Relaxed crystal structures

FeAlSi2 (Cmcm), relaxed in r2SCAN:
{"group": "Cmcm", "cell": {"a": 3.484, "b": 8.319, "c": 7.056}, "sites": [["Fe", "4c", 0, 0.2198, 0.25], ["Al", "4c", 0, 0.9368, 0.25], ["Si", "8f", 0, 0.3534, 0.5445]]}

FeAlSi2 (Cmcm), relaxed in PBEsol:
{"group": "Cmcm", "cell": {"a": 3.474, "b": 8.359, "c": 7.053}, "sites": [["Fe", "4c", 0, 0.2197, 0.25], ["Al", "4c", 0, 0.9369, 0.25], ["Si", "8f", 0, 0.3544, 0.5441]]}
